Relaxed structures from a DFT study of Ru substituting for Al at the coincidence interface of RuAl(110) with Ti-terminated TiN(111)

They can include metastable forms and reference structures, such as a clean host or a free molecule. Learned potentials proposed many of the starting structures, and made any amorphous part.

A periodic cell (Al77N63Ru79Ti84, net moment 1.6 μB), relaxed in r2SCAN with the first 68 atoms held:
303
Lattice="-2.9827 8.4365 0 -17.8964 -4.2182 0 0.049 0.2962 22.4024" pbc="T T T"
N -12.57 -0.913 18.349
N -15.535 -0.338 18.343
N -14.607 4.693 18.337
N -14.542 -3.151 18.364
N -17.485 -2.55 18.403
N -9.612 -1.518 18.416
N -18.515 0.248 18.357
N -7.617 0.705 18.439
N -10.617 1.309 18.4
N -13.598 1.882 18.378
N -16.556 2.457 18.387
N -19.497 3.048 18.406
N -8.658 3.514 18.415
N -11.647 4.104 18.364
N -3.623 5.074 18.389
N -6.622 5.694 18.447
N -4.571 7.875 18.431
N -4.587 0.071 18.464
N -2.596 2.283 18.455
N -5.631 2.909 18.454
N -9.627 6.313 18.472
Ti -12.896 -2.577 19.523
Ti -15.791 -1.997 19.533
Ti -11.995 2.434 19.497
Ti -0.883 2.808 19.515
Ti -14.958 3.036 19.514
Ti -12.997 5.222 19.54
Ti -4.922 6.165 19.546
Ti -7.98 -0.923 19.558
Ti -10.929 -0.317 19.562
Ti -13.887 0.222 19.587
Ti -2.849 0.608 19.623
Ti -16.855 0.752 19.596
Ti -5.904 1.201 19.615
Ti -8.972 1.828 19.593
Ti -3.946 3.429 19.582
Ti -17.883 3.623 19.553
Ti -7.011 4.033 19.61
Ti -10.038 4.619 19.611
Ti -1.94 5.539 19.564
Ti -7.95 6.827 19.589
Ti -2.895 8.449 19.572
Ru -15.34 4.634 21.64
Ru -18.453 4.808 21.649
Ru -12.335 0.42 21.672
Ru -9.36 0.365 21.673
Ru -15.378 0.53 21.69
Ru -18.414 0.641 21.697
Ru -0.652 0.641 21.748
Ru -12.19 4.625 21.726
Ru -3.452 4.836 21.716
Ru -6.486 0.363 21.788
Ru -9.165 4.659 21.817
Ru -6.302 4.822 21.774
Al -10.859 -1.746 21.929
Al -13.932 -1.593 21.899
Al -17.003 -1.483 21.92
Ru -3.638 0.549 21.852
Al -13.752 2.548 21.922
Al -10.732 2.527 21.921
Al -16.845 2.63 21.941
Al -7.798 2.546 21.99
Al -4.996 2.647 22.024
Al -2.088 2.718 21.974
Al -19.919 2.755 21.967
Al -10.791 6.669 22.092
Al -4.99 6.977 22.1
Al -7.888 6.814 22.215
Al -16.957 -3.95 1.53
Ru -15.447 -1.878 1.533
Ru -12.425 -1.933 1.527
Al -16.935 0.248 1.506
Al -13.908 0.19 1.494
Al -10.91 0.16 1.511
Ru -15.398 2.31 1.54
Al -16.917 4.437 1.486
Al -13.889 4.383 1.504
Al -2.033 4.486 1.542
Ru -9.43 -1.957 1.602
Ru -18.445 -1.838 1.585
Al -7.961 0.178 1.604
Al -2.046 0.272 1.623
Ru -12.385 2.276 1.556
Ru -9.416 2.283 1.6
Ru -6.465 2.314 1.645
Ru -18.427 2.364 1.558
Ru -3.512 2.358 1.633
Al -10.887 4.368 1.599
Al -4.97 4.455 1.623
Ru -3.51 6.602 1.638
Al -5.018 0.221 1.677
Al -7.902 4.408 1.663
Ru -9.442 6.497 1.735
Ru -6.461 6.569 1.74
Al -13.926 -1.896 3.647
Ru -18.423 0.229 3.642
Ru -15.424 0.218 3.607
Ru -12.42 0.201 3.621
Ru -18.409 4.445 3.625
Ru -15.415 4.425 3.614
Al -16.923 -1.883 3.676
Al -10.938 -1.908 3.687
Ru -9.447 0.197 3.68
Ru -6.479 0.21 3.747
Ru -0.511 0.236 3.693
Al -19.896 2.341 3.72
Al -16.921 2.328 3.656
Al -13.917 2.313 3.659
Al -10.926 2.312 3.709
Al -2.011 2.336 3.74
Ru -12.431 4.413 3.663
Ru -9.441 4.42 3.732
Ru -3.491 4.45 3.708
Ru -3.495 0.229 3.753
Al -7.957 2.318 3.763
Al -4.983 2.331 3.78
Ru -6.459 4.438 3.755
Al -10.958 6.53 3.783
Al -7.959 6.544 3.838
Al -4.967 6.556 3.81
Al -16.924 0.206 5.698
Al -13.93 0.217 5.678
Al -10.935 0.235 5.741
Al -16.92 4.427 5.715
Al -13.932 4.44 5.744
Ru -18.394 -1.916 5.819
Ru -15.417 -1.904 5.758
Ru -12.428 -1.896 5.776
Ru -9.463 -1.886 5.85
Al -7.971 0.23 5.83
Al -1.984 0.207 5.834
Ru -18.404 2.306 5.8
Ru -15.436 2.331 5.757
Ru -12.447 2.352 5.786
Al -19.876 4.421 5.771
Al -10.957 4.449 5.8
Al -1.995 4.415 5.787
Al -4.981 0.223 5.867
Ru -9.457 2.348 5.852
Ru -6.477 2.337 5.895
Ru -3.484 2.314 5.879
Al -7.977 4.449 5.861
Al -4.972 4.431 5.854
Ru -6.466 6.545 5.907
Ru -3.468 6.528 5.867
Ru -9.468 6.561 5.899
Al -13.897 -1.895 7.822
Ru -15.443 0.181 7.772
Ru -12.454 0.262 7.789
Al -13.996 2.335 7.842
Al -16.86 -1.962 7.893
Al -10.948 -1.837 7.918
Ru -18.382 0.149 7.872
Ru -0.456 0.155 7.926
Ru -9.465 0.289 7.924
Al -16.924 2.295 7.882
Al -11.008 2.39 7.909
Ru -18.359 4.398 7.878
Ru -15.412 4.44 7.855
Ru -3.46 4.393 7.95
Ru -3.458 0.197 7.979
Ru -6.479 0.26 7.984
Al -19.85 2.27 7.969
Al -4.97 2.324 8.023
Al -1.951 2.265 7.979
Al -8.001 2.387 8.012
Ru -12.512 4.476 7.954
Ru -9.528 4.487 7.966
Ru -6.494 4.451 7.973
Al -4.952 6.509 8.005
Al -10.98 6.605 8.001
Al -7.985 6.567 8.02
Al -13.983 0.26 9.692
Al -16.859 0.057 9.82
Al -11.046 0.393 9.818
Al -19.742 4.329 9.937
Al -1.917 4.294 9.948
Al -16.824 4.4 9.894
Al -1.854 0.094 9.993
Al -4.922 0.21 10.017
Al -7.968 0.393 9.997
Al -4.985 4.431 9.97
Al -8.095 4.512 9.991
Al -11.134 4.55 10.024
Ru -15.193 -1.937 10.067
Ru -12.389 -1.717 10.1
Ru -15.53 2.238 10.115
Ru -12.687 2.39 10.088
Ru -14.066 4.559 10.09
Ru -18.205 -2.039 10.168
Ru -9.505 -1.683 10.222
Ru -18.374 2.207 10.198
Ru -9.666 2.44 10.192
Ru -3.417 6.412 10.215
Ru -6.462 6.521 10.224
Ru -9.512 6.643 10.241
Ru -3.386 2.245 10.264
Ru -6.491 2.438 10.277
Ti -12.943 -2.589 12.302
Ti -16.002 -1.988 12.291
Ti -7.926 -1.078 12.349
Ti -10.863 -0.469 12.341
Ti -13.881 0.228 12.319
Ti -11.781 2.423 12.298
Ti -1.042 2.826 12.344
Ti -14.815 3.033 12.296
Ti -17.894 3.628 12.336
Ti -12.889 5.201 12.332
Ti -1.999 5.737 12.349
Ti -4.982 6.305 12.32
Ti -7.949 6.831 12.328
Ti -3.062 0.616 12.381
Ti -16.908 0.897 12.368
Ti -5.958 1.193 12.39
Ti -8.838 1.827 12.375
Ti -3.953 3.431 12.361
Ti -6.88 4.018 12.397
Ti -9.844 4.618 12.426
Ti -3.058 8.467 12.397
N -14.266 -1.452 13.448
N -12.208 0.738 13.437
N -11.236 -2.092 13.47
N -17.264 -0.818 13.482
N -9.24 0.131 13.499
N -1.369 1.169 13.511
N -15.209 1.357 13.462
N -4.312 1.768 13.549
N -18.212 1.981 13.525
N -13.177 3.539 13.494
N -2.338 4.01 13.507
N -16.202 4.145 13.452
N -5.281 4.597 13.526
N -19.241 4.774 13.458
N -8.237 5.171 13.537
N -11.214 5.743 13.52
N -6.284 -0.472 13.564
N -7.229 2.359 13.575
N -10.187 2.948 13.553
N -3.322 6.808 13.557
N -6.302 7.392 13.571
Ti -14.586 -3.134 14.645
Ti -17.562 -2.522 14.685
Ti -9.572 -1.55 14.701
Ti -12.571 -0.936 14.666
Ti -15.568 -0.32 14.667
Ti -18.567 0.302 14.701
Ti -7.612 0.674 14.742
Ti -10.569 1.27 14.689
Ti -13.543 1.86 14.658
Ti -2.642 2.298 14.72
Ti -16.529 2.491 14.676
Ti -19.523 3.115 14.706
Ti -11.558 4.09 14.729
Ti -14.569 4.698 14.685
Ti -3.639 5.133 14.716
Ti -6.615 5.709 14.725
Ti -9.573 6.294 14.732
Ti -4.631 7.931 14.747
Ti -4.639 0.085 14.77
Ti -5.606 2.892 14.758
Ti -8.57 3.495 14.765
N -12.907 -2.604 15.909
N -15.883 -2.005 15.92
N -10.919 -0.394 15.932
N -13.9 0.204 15.908
N -16.878 0.807 15.926
N -11.91 2.41 15.932
N -14.893 3.009 15.916
N -17.872 3.625 15.931
N -12.907 5.233 15.938
N -7.933 -0.992 15.979
N -2.971 0.623 15.992
N -5.948 1.224 16.007
N -8.927 1.818 15.977
N -0.976 2.823 15.954
N -3.963 3.43 15.982
N -6.942 4.041 15.999
N -9.924 4.64 15.982
N -1.97 5.637 15.957
N -4.956 6.249 15.987
N -7.934 6.849 16.006
N -2.964 8.452 15.96
Ti -14.212 -1.466 17.143
Ti -13.265 3.556 17.148
Ti -11.241 -2.057 17.171
Ti -17.205 -0.876 17.167
Ti -6.281 -0.45 17.241
Ti -9.28 0.163 17.215
Ti -12.26 0.758 17.18
Ti -1.291 1.14 17.227
Ti -15.222 1.345 17.19
Ti -18.197 1.921 17.197
Ti -7.27 2.355 17.241
Ti -10.272 2.961 17.19
Ti -2.313 3.941 17.208
Ti -16.23 4.161 17.154
Ti -5.303 4.565 17.237
Ti -19.194 4.759 17.192
Ti -11.269 5.78 17.224
Ti -3.269 6.755 17.213
Ti -6.265 7.377 17.247
Ti -4.267 1.754 17.271
Ti -8.295 5.192 17.259

A periodic cell (Al77N63Ru79Ti84, net moment 2.3 μB), relaxed in r2SCAN with the first 68 atoms held:
303
Lattice="-2.9827 8.4365 0 -17.8964 -4.2182 0 0.049 0.2962 22.4024" pbc="T T T"
N -12.57 -0.913 18.349
N -15.535 -0.338 18.343
N -14.607 4.693 18.337
N -14.542 -3.151 18.364
N -17.485 -2.55 18.403
N -9.612 -1.518 18.416
N -18.515 0.248 18.357
N -7.617 0.705 18.439
N -10.617 1.309 18.4
N -13.598 1.882 18.378
N -16.556 2.457 18.387
N -19.497 3.048 18.406
N -8.658 3.514 18.415
N -11.647 4.104 18.364
N -3.623 5.074 18.389
N -6.622 5.694 18.447
N -4.571 7.875 18.431
N -4.587 0.071 18.464
N -2.596 2.283 18.455
N -5.631 2.909 18.454
N -9.627 6.313 18.472
Ti -12.896 -2.577 19.523
Ti -15.791 -1.997 19.533
Ti -11.995 2.434 19.497
Ti -0.883 2.808 19.515
Ti -14.958 3.036 19.514
Ti -12.997 5.222 19.54
Ti -4.922 6.165 19.546
Ti -7.98 -0.923 19.558
Ti -10.929 -0.317 19.562
Ti -13.887 0.222 19.587
Ti -2.849 0.608 19.623
Ti -16.855 0.752 19.596
Ti -5.904 1.201 19.615
Ti -8.972 1.828 19.593
Ti -3.946 3.429 19.582
Ti -17.883 3.623 19.553
Ti -7.011 4.033 19.61
Ti -10.038 4.619 19.611
Ti -1.94 5.539 19.564
Ti -7.95 6.827 19.589
Ti -2.895 8.449 19.572
Ru -15.34 4.634 21.64
Ru -18.453 4.808 21.649
Ru -12.335 0.42 21.672
Ru -9.36 0.365 21.673
Ru -15.378 0.53 21.69
Ru -18.414 0.641 21.697
Ru -0.652 0.641 21.748
Ru -12.19 4.625 21.726
Ru -3.452 4.836 21.716
Ru -6.486 0.363 21.788
Ru -9.165 4.659 21.817
Ru -6.302 4.822 21.774
Al -10.859 -1.746 21.929
Al -13.932 -1.593 21.899
Al -17.003 -1.483 21.92
Ru -3.638 0.549 21.852
Al -13.752 2.548 21.922
Al -10.732 2.527 21.921
Al -16.845 2.63 21.941
Al -7.798 2.546 21.99
Al -4.996 2.647 22.024
Al -2.088 2.718 21.974
Al -19.919 2.755 21.967
Al -10.791 6.669 22.092
Al -4.99 6.977 22.1
Al -7.888 6.814 22.215
Al -16.956 -3.948 1.532
Ru -15.448 -1.876 1.526
Ru -12.425 -1.932 1.519
Al -13.91 0.191 1.498
Al -10.909 0.158 1.509
Al -16.937 0.25 1.51
Ru -15.398 2.313 1.542
Al -16.919 4.438 1.495
Al -13.888 4.382 1.507
Al -2.032 4.488 1.543
Ru -9.424 -1.959 1.593
Ru -18.45 -1.838 1.577
Al -7.956 0.178 1.6
Al -2.048 0.271 1.621
Ru -12.385 2.272 1.555
Ru -9.415 2.281 1.599
Ru -6.464 2.315 1.645
Ru -18.426 2.368 1.56
Ru -3.513 2.358 1.632
Al -10.885 4.367 1.598
Al -4.968 4.455 1.621
Ru -3.51 6.602 1.638
Al -5.017 0.221 1.677
Al -7.903 4.408 1.663
Ru -9.44 6.496 1.734
Ru -6.462 6.569 1.74
Al -16.942 -1.883 3.649
Al -13.926 -1.899 3.628
Ru -18.425 0.234 3.644
Ru -15.427 0.207 3.615
Ru -12.417 0.191 3.621
Ru -15.411 4.434 3.627
Ru -18.411 4.452 3.638
Al -10.918 -1.91 3.652
Ru -9.439 0.202 3.671
Ru -6.477 0.209 3.746
Ru -0.516 0.233 3.689
Al -19.895 2.343 3.722
Al -16.916 2.329 3.659
Al -13.921 2.312 3.657
Al -10.926 2.309 3.704
Al -2.011 2.337 3.737
Ru -12.425 4.407 3.663
Ru -9.442 4.418 3.733
Ru -3.49 4.45 3.709
Ru -3.495 0.228 3.753
Al -7.953 2.319 3.761
Al -4.981 2.33 3.778
Ru -6.457 4.437 3.751
Al -10.957 6.528 3.777
Al -7.959 6.542 3.837
Al -4.967 6.554 3.808
Al -16.93 0.207 5.7
Al -13.93 0.22 5.675
Al -10.925 0.231 5.726
Al -16.913 4.418 5.727
Al -13.922 4.43 5.742
Ru -18.388 -1.914 5.809
Ru -15.409 -1.907 5.755
Ru -12.425 -1.894 5.761
Ru -9.473 -1.877 5.83
Al -7.969 0.228 5.829
Al -1.983 0.209 5.835
Ru -18.407 2.312 5.808
Ru -15.432 2.323 5.773
Ru -12.438 2.332 5.781
Ru -9.454 2.349 5.844
Al -19.886 4.419 5.769
Al -10.964 4.449 5.808
Al -1.995 4.415 5.791
Al -4.981 0.22 5.868
Ru -6.475 2.334 5.893
Ru -3.484 2.313 5.878
Al -7.97 4.446 5.853
Al -4.971 4.43 5.851
Ru -6.464 6.545 5.906
Ru -3.473 6.527 5.865
Ru -9.469 6.558 5.896
Ru -13.878 -1.887 7.832
Ru -15.437 0.199 7.769
Ru -12.432 0.27 7.779
Al -13.969 2.333 7.847
Al -16.869 -1.946 7.884
Al -10.94 -1.851 7.913
Ru -18.378 0.157 7.872
Ru -0.455 0.155 7.926
Ru -9.482 0.288 7.908
Al -16.937 2.316 7.896
Al -10.985 2.417 7.918
Ru -18.38 4.406 7.883
Ru -15.417 4.435 7.862
Ru -12.484 4.476 7.915
Ru -3.456 0.196 7.978
Ru -6.485 0.255 7.985
Al -19.87 2.255 7.97
Al -4.972 2.316 8.024
Al -1.95 2.269 7.975
Al -7.999 2.378 8.007
Ru -6.489 4.447 7.969
Ru -3.466 4.387 7.952
Ru -9.5 4.492 7.956
Al -4.952 6.508 8.006
Al -10.984 6.602 7.999
Al -7.978 6.572 8.02
Al -13.955 0.236 9.701
Al -16.866 0.094 9.814
Al -11.035 0.396 9.834
Al -19.762 4.332 9.945
Al -1.924 4.295 9.946
Al -16.845 4.427 9.895
Al -14.037 4.504 9.934
Al -1.851 0.101 9.994
Al -4.925 0.207 10.015
Al -8.001 0.36 9.983
Al -4.998 4.42 9.974
Al -11.107 4.53 9.99
Al -8.083 4.509 9.991
Ru -15.263 -1.919 10.081
Ru -12.363 -1.742 10.127
Ru -15.536 2.24 10.133
Ru -12.67 2.392 10.095
Ru -18.204 -2.02 10.168
Ru -9.506 -1.746 10.243
Ru -18.394 2.221 10.2
Ru -9.642 2.437 10.193
Ru -3.427 6.408 10.22
Ru -6.46 6.523 10.224
Ru -9.506 6.634 10.242
Ru -3.387 2.242 10.267
Ru -6.501 2.415 10.273
Ti -12.945 -2.59 12.307
Ti -15.997 -1.997 12.331
Ti -13.882 0.219 12.323
Ti -11.798 2.434 12.306
Ti -1.045 2.821 12.343
Ti -14.821 3.017 12.304
Ti -17.89 3.62 12.333
Ti -12.864 5.226 12.325
Ti -4.983 6.302 12.32
Ti -7.951 6.832 12.327
Ti -7.924 -1.065 12.353
Ti -10.871 -0.458 12.364
Ti -3.064 0.613 12.382
Ti -16.911 0.883 12.366
Ti -5.957 1.195 12.391
Ti -8.838 1.831 12.378
Ti -3.954 3.43 12.361
Ti -6.879 4.018 12.4
Ti -9.842 4.62 12.417
Ti -2 5.731 12.351
Ti -3.058 8.462 12.404
N -12.208 0.739 13.444
N -11.236 -2.088 13.478
N -14.262 -1.456 13.457
N -17.268 -0.823 13.486
N -9.241 0.134 13.501
N -1.37 1.166 13.514
N -15.211 1.356 13.467
N -18.213 1.976 13.526
N -13.177 3.537 13.499
N -2.34 4.005 13.51
N -16.203 4.139 13.463
N -5.281 4.596 13.527
N -19.241 4.762 13.467
N -8.239 5.172 13.536
N -11.218 5.745 13.515
N -6.284 -0.47 13.566
N -4.312 1.768 13.551
N -7.229 2.362 13.577
N -10.189 2.95 13.55
N -3.322 6.804 13.559
N -6.303 7.391 13.572
Ti -14.583 -3.142 14.648
Ti -17.564 -2.524 14.695
Ti -9.572 -1.547 14.702
Ti -12.572 -0.934 14.677
Ti -15.57 -0.323 14.674
Ti -18.565 0.296 14.701
Ti -7.613 0.676 14.744
Ti -10.568 1.274 14.693
Ti -13.54 1.859 14.655
Ti -2.644 2.295 14.721
Ti -16.531 2.487 14.676
Ti -19.524 3.112 14.709
Ti -11.564 4.092 14.725
Ti -14.565 4.696 14.675
Ti -3.64 5.132 14.717
Ti -6.615 5.709 14.725
Ti -9.576 6.295 14.732
Ti -4.632 7.928 14.749
Ti -4.642 0.083 14.77
Ti -5.606 2.892 14.759
Ti -8.572 3.497 14.766
N -12.905 -2.608 15.909
N -15.883 -2.007 15.925
N -10.92 -0.392 15.936
N -13.901 0.205 15.91
N -16.88 0.804 15.928
N -11.911 2.413 15.934
N -14.893 3.01 15.916
N -17.872 3.621 15.933
N -12.908 5.233 15.937
N -7.933 -0.991 15.981
N -2.971 0.622 15.993
N -5.948 1.224 16.007
N -8.927 1.82 15.979
N -0.977 2.821 15.956
N -3.964 3.429 15.983
N -6.943 4.042 15.999
N -9.925 4.641 15.981
N -1.971 5.634 15.958
N -4.957 6.247 15.988
N -7.935 6.848 16.006
N -2.964 8.449 15.962
Ti -14.213 -1.467 17.145
Ti -13.265 3.557 17.15
Ti -11.24 -2.058 17.172
Ti -17.205 -0.876 17.17
Ti -6.281 -0.45 17.241
Ti -9.281 0.163 17.214
Ti -12.26 0.758 17.183
Ti -1.291 1.14 17.228
Ti -15.221 1.344 17.19
Ti -18.196 1.921 17.198
Ti -7.27 2.355 17.241
Ti -10.272 2.962 17.19
Ti -2.312 3.94 17.208
Ti -16.23 4.161 17.157
Ti -5.304 4.564 17.237
Ti -19.194 4.758 17.196
Ti -11.268 5.78 17.224
Ti -3.27 6.754 17.215
Ti -6.265 7.377 17.247
Ti -4.267 1.753 17.272
Ti -8.296 5.193 17.258

A slab (Al77N63Ru79Ti84, net moment 18.9 μB), relaxed in r2SCAN with the first 68 atoms held:
303
Lattice="-2.9827 8.4365 0 -17.8964 -4.2182 0 0 0 33.09" pbc="T T F"
N -14.542 -3.151 12.512
N -12.57 -0.913 12.497
N -15.535 -0.338 12.491
N -18.515 0.248 12.505
N -10.617 1.309 12.548
N -13.598 1.882 12.526
N -16.556 2.457 12.535
N -11.647 4.104 12.512
N -14.607 4.693 12.485
N -3.623 5.074 12.537
N -17.485 -2.55 12.551
N -9.612 -1.518 12.564
N -4.587 0.071 12.612
N -7.617 0.705 12.587
N -2.596 2.283 12.603
N -5.631 2.909 12.602
N -19.497 3.048 12.554
N -8.658 3.514 12.564
N -6.622 5.694 12.595
N -9.627 6.313 12.62
N -4.571 7.875 12.579
Ti -11.995 2.434 13.645
Ti -12.896 -2.577 13.671
Ti -15.791 -1.997 13.681
Ti -18.78 -1.41 13.663
Ti -7.98 -0.923 13.706
Ti -10.929 -0.317 13.71
Ti -13.887 0.222 13.735
Ti -16.855 0.752 13.744
Ti -19.837 1.321 13.712
Ti -8.972 1.828 13.741
Ti -14.958 3.036 13.662
Ti -3.946 3.429 13.73
Ti -17.883 3.623 13.701
Ti -20.792 4.231 13.72
Ti -12.997 5.222 13.688
Ti -4.922 6.165 13.694
Ti -7.95 6.827 13.738
Ti -2.849 0.608 13.771
Ti -5.904 1.201 13.764
Ti -7.011 4.033 13.758
Ti -10.038 4.619 13.76
Ru -15.47 -3.628 15.797
Ru -12.335 0.42 15.821
Ru -9.36 0.365 15.821
Ru -15.378 0.53 15.838
Ru -18.414 0.641 15.845
Ru -15.34 4.634 15.788
Ru -6.486 0.363 15.936
Ru -0.652 0.641 15.897
Ru -12.19 4.625 15.875
Ru -6.302 4.822 15.922
Ru -3.452 4.836 15.864
Al -13.932 -1.593 16.047
Ru -3.638 0.549 16
Ru -9.165 4.659 15.965
Al -10.859 -1.746 16.077
Al -17.003 -1.483 16.068
Al -13.752 2.548 16.07
Al -10.732 2.527 16.069
Al -7.798 2.546 16.138
Al -16.845 2.63 16.089
Al -2.088 2.718 16.123
Al -19.919 2.755 16.115
Al -7.808 -1.767 16.24
Al -4.996 2.647 16.172
Al -4.99 6.977 16.248
Al -7.888 6.814 16.363
Ti -17.89 -4.203 6.53
Ti -12.9 -2.586 6.501
Ti -15.892 -1.993 6.508
Ti -18.882 -1.392 6.531
Ti -7.923 -0.965 6.541
Ti -10.908 -0.364 6.515
Ti -13.898 0.226 6.502
Ti -16.889 0.818 6.508
Ti -19.877 1.419 6.528
Ti -8.919 1.845 6.538
Ti -11.901 2.445 6.516
Ti -14.89 3.04 6.504
Ti -17.882 3.633 6.511
Ti -9.914 4.658 6.541
Ti -12.895 5.257 6.517
Ti -4.961 6.247 6.55
Ti -2.974 0.623 6.551
Ti -5.945 1.236 6.554
Ti -3.969 3.436 6.551
Ti -6.941 4.049 6.556
Ti -7.932 6.863 6.556
N -16.224 -3.674 7.629
N -11.242 -2.048 7.623
N -14.23 -1.455 7.616
N -17.218 -0.861 7.63
N -9.254 0.165 7.648
N -12.239 0.762 7.623
N -15.228 1.354 7.615
N -18.214 1.951 7.63
N -10.25 2.979 7.647
N -13.235 3.574 7.622
N -16.222 4.166 7.615
N -11.243 5.792 7.648
N -6.276 -0.439 7.674
N -1.311 1.149 7.657
N -4.291 1.76 7.676
N -7.271 2.373 7.672
N -2.307 3.96 7.653
N -5.289 4.572 7.675
N -8.266 5.185 7.672
N -3.3 6.775 7.656
N -6.281 7.387 7.677
Ti -14.565 -3.139 8.823
Ti -17.542 -2.546 8.846
Ti -9.59 -1.516 8.845
Ti -12.573 -0.921 8.824
Ti -15.559 -0.326 8.828
Ti -18.543 0.272 8.846
Ti -10.586 1.294 8.848
Ti -13.571 1.888 8.825
Ti -16.552 2.481 8.828
Ti -19.532 3.083 8.848
Ti -14.569 4.705 8.827
Ti -4.623 0.086 8.899
Ti -7.605 0.695 8.877
Ti -2.628 2.278 8.875
Ti -5.613 2.891 8.889
Ti -8.599 3.507 8.881
Ti -11.586 4.111 8.85
Ti -3.628 5.094 8.871
Ti -6.613 5.707 8.886
Ti -9.594 6.317 8.874
Ti -4.621 7.908 8.875
N -12.906 -2.599 10.071
N -15.878 -2.01 10.081
N -18.864 -1.41 10.103
N -7.937 -0.978 10.125
N -10.921 -0.377 10.089
N -13.901 0.212 10.071
N -2.961 0.61 10.137
N -16.877 0.803 10.078
N -5.95 1.226 10.148
N -19.859 1.403 10.101
N -8.936 1.835 10.119
N -11.922 2.431 10.083
N -14.906 3.019 10.069
N -3.962 3.416 10.127
N -17.876 3.614 10.081
N -6.954 4.036 10.137
N -20.852 4.217 10.106
N -9.935 4.65 10.119
N -12.913 5.249 10.086
N -4.951 6.236 10.129
N -7.938 6.85 10.146
Ti -16.206 -3.687 11.349
Ti -11.242 -2.051 11.326
Ti -14.215 -1.462 11.312
Ti -17.205 -0.879 11.325
Ti -12.261 0.762 11.334
Ti -15.223 1.345 11.343
Ti -10.279 2.971 11.347
Ti -13.266 3.564 11.31
Ti -16.227 4.158 11.315
Ti -6.28 -0.448 11.389
Ti -9.279 0.17 11.362
Ti -1.287 1.131 11.378
Ti -4.27 1.754 11.418
Ti -18.197 1.917 11.35
Ti -7.277 2.36 11.392
Ti -2.309 3.938 11.36
Ti -5.303 4.562 11.386
Ti -8.296 5.195 11.407
Ti -11.267 5.785 11.373
Ti -3.272 6.752 11.365
Ti -6.266 7.378 11.399
Al -16.867 4.733 18.048
Al -16.898 -3.651 18.088
Ru -15.395 -1.577 18.087
Ru -12.376 -1.64 18.08
Ru -18.388 -1.536 18.134
Al -10.862 0.449 18.067
Al -16.878 0.546 18.073
Al -13.861 0.483 18.06
Ru -15.347 2.604 18.096
Ru -12.337 2.562 18.107
Ru -9.368 2.568 18.146
Ru -18.37 2.663 18.111
Al -13.844 4.674 18.063
Al -1.972 4.785 18.1
Ru -9.385 -1.673 18.152
Al -7.918 0.464 18.156
Al -4.971 0.513 18.223
Al -1.992 0.569 18.171
Ru -6.417 2.605 18.187
Ru -3.46 2.655 18.174
Al -10.84 4.657 18.152
Al -7.854 4.699 18.211
Al -4.916 4.752 18.164
Ru -3.455 6.901 18.182
Ru -9.395 6.784 18.279
Ru -6.411 6.863 18.28
Al -16.863 -1.581 20.234
Al -13.875 -1.605 20.204
Al -10.896 -1.629 20.237
Ru -18.354 0.532 20.219
Ru -15.367 0.511 20.199
Ru -12.369 0.487 20.195
Ru -9.409 0.48 20.245
Ru -0.456 0.544 20.244
Al -16.857 2.625 20.22
Al -13.863 2.598 20.215
Ru -18.351 4.744 20.199
Ru -15.364 4.712 20.191
Ru -12.381 4.692 20.228
Al -7.932 -1.628 20.319
Ru -6.436 0.493 20.292
Ru -3.443 0.527 20.293
Al -19.839 2.644 20.26
Al -10.878 2.593 20.251
Al -7.911 2.599 20.294
Al -4.933 2.621 20.298
Al -1.954 2.642 20.27
Ru -9.39 4.7 20.284
Ru -6.404 4.726 20.296
Ru -3.438 4.749 20.251
Al -4.913 6.857 20.334
Al -7.905 6.831 20.363
Al -16.848 -3.695 22.329
Ru -15.356 -1.582 22.341
Ru -12.385 -1.612 22.338
Al -16.855 0.513 22.326
Al -13.85 0.506 22.292
Al -10.906 0.497 22.35
Ru -15.362 2.601 22.337
Ru -12.378 2.61 22.345
Al -16.859 4.724 22.307
Al -13.882 4.711 22.325
Al -1.961 4.733 22.332
Ru -18.349 -1.575 22.366
Ru -9.42 -1.614 22.386
Al -7.926 0.497 22.382
Al -4.932 0.503 22.393
Al -1.934 0.522 22.372
Ru -18.35 2.61 22.357
Ru -9.405 2.608 22.391
Ru -6.419 2.614 22.412
Ru -3.442 2.618 22.39
Al -10.901 4.717 22.362
Al -7.906 4.722 22.394
Al -4.908 4.734 22.393
Ru -9.411 6.826 22.42
Ru -6.408 6.838 22.43
Ru -3.424 6.851 22.392
Al -16.847 -1.61 24.428
Al -13.865 -1.608 24.431
Ru -12.418 0.508 24.448
Al -16.853 2.63 24.423
Al -13.867 2.625 24.422
Ru -18.343 4.729 24.434
Ru -15.37 4.72 24.43
Al -10.918 -1.596 24.475
Al -7.925 -1.6 24.5
Ru -18.335 0.509 24.484
Ru -15.368 0.51 24.467
Ru -9.422 0.507 24.465
Ru -6.422 0.507 24.483
Ru -3.428 0.501 24.482
Ru -0.441 0.518 24.46
Al -19.837 2.626 24.465
Al -10.915 2.612 24.48
Al -7.916 2.614 24.507
Al -4.911 2.616 24.511
Al -1.947 2.608 24.457
Ru -12.396 4.728 24.451
Ru -9.412 4.718 24.475
Ru -6.406 4.72 24.486
Ru -3.398 4.723 24.484
Al -7.911 6.827 24.517
Al -4.901 6.827 24.514
Al -16.845 -3.704 26.538
Ru -18.341 -1.603 26.541
Ru -15.367 -1.599 26.529
Ru -16.845 0.506 26.536
Al -10.928 0.516 26.547
Ru -18.325 2.613 26.54
Ru -15.357 2.617 26.522
Al -16.849 4.714 26.525
Al -10.921 4.728 26.55
Al -13.891 4.771 26.534
Ru -12.433 -1.592 26.563
Ru -9.423 -1.587 26.576
Al -13.903 0.506 26.593
Al -7.925 0.516 26.555
Al -4.915 0.506 26.565
Al -1.927 0.46 26.559
Ru -12.445 2.624 26.561
Ru -9.428 2.619 26.581
Ru -6.41 2.613 26.594
Ru -3.375 2.609 26.589
Al -7.917 4.718 26.56
Al -4.899 4.717 26.571
Al -1.901 4.727 26.616
Ru -9.413 6.834 26.59
Ru -6.41 6.818 26.597
Ru -3.38 6.825 26.593
